Relaxed surfaces of DyGeSe3 (R-3)

Miller indices refer to the conventional cell with roughly a = 6.8 Å, c = 19.6 Å. A slab's termination, or an adsorbate's site, needn't be the most stable one. Unless it was free, the lattice is the bulk crystal's, which may come from another functional.

A (0001) slab (4 Dy, 4 Ge and 12 Se atoms), relaxed in r2SCAN+rVV10:
20
Lattice="6.8258 0 0 -3.4129 5.9113 0 0 0 25.6362" pbc="T T F"
Se 2.288 0.004 7.664
Se 5.679 1.98 7.664
Se 2.272 3.928 7.664
Ge 0 0 8.278
Dy 0 3.941 9.44
Dy 3.413 1.97 9.452
Ge 0 0 10.64
Se 1.145 1.99 11.236
Se -2.263 3.925 11.236
Se 1.117 5.908 11.236
Se 2.263 0.016 14.401
Se 5.68 1.951 14.401
Se 2.296 3.944 14.401
Ge 0 3.941 14.996
Dy 0 0 16.196
Dy 3.413 1.97 16.184
Ge 0 3.941 17.358
Se 4.554 0.013 17.972
Se 1.147 1.961 17.972
Se 4.538 3.937 17.972
